Relaxed structures: P42/nmc ZrO2(101) on R-3m Bi2Se3(0001)

2 cells of ZrO2(101) on 3 of Bi2Se3(0001), with [1-1-1] along [10-10]; the film is strained by −0.1% and −1.6% in the plane and +1.7% along its normal. The learned potential PET-MAD placed the film on the substrate, for up to three pairs of terminations. DFT then relaxed up to 6 Å on each side of the interface, with the rest of the substrate held and the rest of the film rigid, and the same atoms of each slab alone.

The strained slab of P42/nmc ZrO2(101) alone (56 O and 28 Zr atoms), relaxed in r2SCAN+rVV10:
84
Lattice="0 7.1838 0 -6.2213 -3.5919 0 0 0 33.6" pbc="T T F"
O -3.983 -1.971 6.979
O -0.865 -0.167 6.974
O -3.922 1.324 7.194
O -0.812 3.121 7.194
Zr -4.973 -0.401 7.841
Zr -1.863 1.395 7.841
Zr -5.088 3.189 7.914
Zr -1.975 4.979 7.916
O -6.18 1.588 8.527
O -3.068 3.381 8.528
O -2.814 -0.505 8.748
O -5.928 -2.3 8.752
O -5.062 -0.23 9.927
O -1.954 1.563 9.929
O -4.919 3.016 10.183
O -1.808 4.811 10.183
Zr -6.024 -2.221 10.812
Zr -2.913 -0.424 10.81
Zr -6.041 1.368 10.817
Zr -2.931 3.163 10.817
O -4.047 -2.055 11.425
O -0.937 -0.26 11.425
O -3.838 1.204 11.704
O -0.726 3 11.703
O -6.101 1.52 12.902
O -2.99 3.316 12.902
O -5.887 -2.453 13.217
O -2.776 -0.657 13.217
Zr -3.903 1.3 13.777
Zr -0.792 3.096 13.777
Zr -3.92 4.918 13.839
Zr -0.81 6.714 13.839
O -5.052 -0.301 14.412
O -1.941 1.495 14.412
O -4.832 2.905 14.716
O -1.722 4.701 14.716
O -3.996 -2.126 15.909
O -0.886 -0.33 15.909
O -3.782 1.086 16.224
O -0.672 2.881 16.224
Zr -4.926 -0.524 16.846
Zr -1.816 1.272 16.846
Zr -4.909 3.043 16.784
Zr -1.798 4.839 16.784
O -6.058 1.441 17.419
O -2.947 3.237 17.419
O -5.838 -2.536 17.722
O -2.728 -0.74 17.722
O -5.002 -0.383 18.916
O -1.892 1.412 18.916
O -4.788 2.828 19.23
O -1.678 4.624 19.23
Zr -5.915 -2.399 19.791
Zr -2.804 -0.603 19.791
Zr -5.932 1.219 19.853
Zr -2.822 3.015 19.853
O -3.953 -2.204 20.425
O -0.843 -0.408 20.425
O -3.733 1.002 20.729
O -0.623 2.798 20.729
O -5.995 1.324 21.92
O -2.884 3.12 21.92
O -5.792 -2.612 22.209
O -2.681 -0.816 22.209
Zr -3.81 1.145 22.815
Zr -0.7 2.941 22.815
Zr -3.812 4.736 22.81
Zr -0.702 6.532 22.81
O -4.936 -0.493 23.444
O -1.825 1.303 23.444
O -4.753 2.755 23.704
O -1.642 4.551 23.704
O -3.887 4.838 24.867
O -0.776 6.634 24.867
O -3.67 0.912 25.103
O -0.559 2.707 25.103
Zr -4.79 -0.707 25.71
Zr -1.679 1.089 25.71
Zr -4.848 2.922 25.793
Zr -1.737 4.718 25.793
O -5.92 1.201 26.438
O -2.809 2.997 26.438
O -5.798 -2.659 26.651
O -2.688 -0.863 26.651
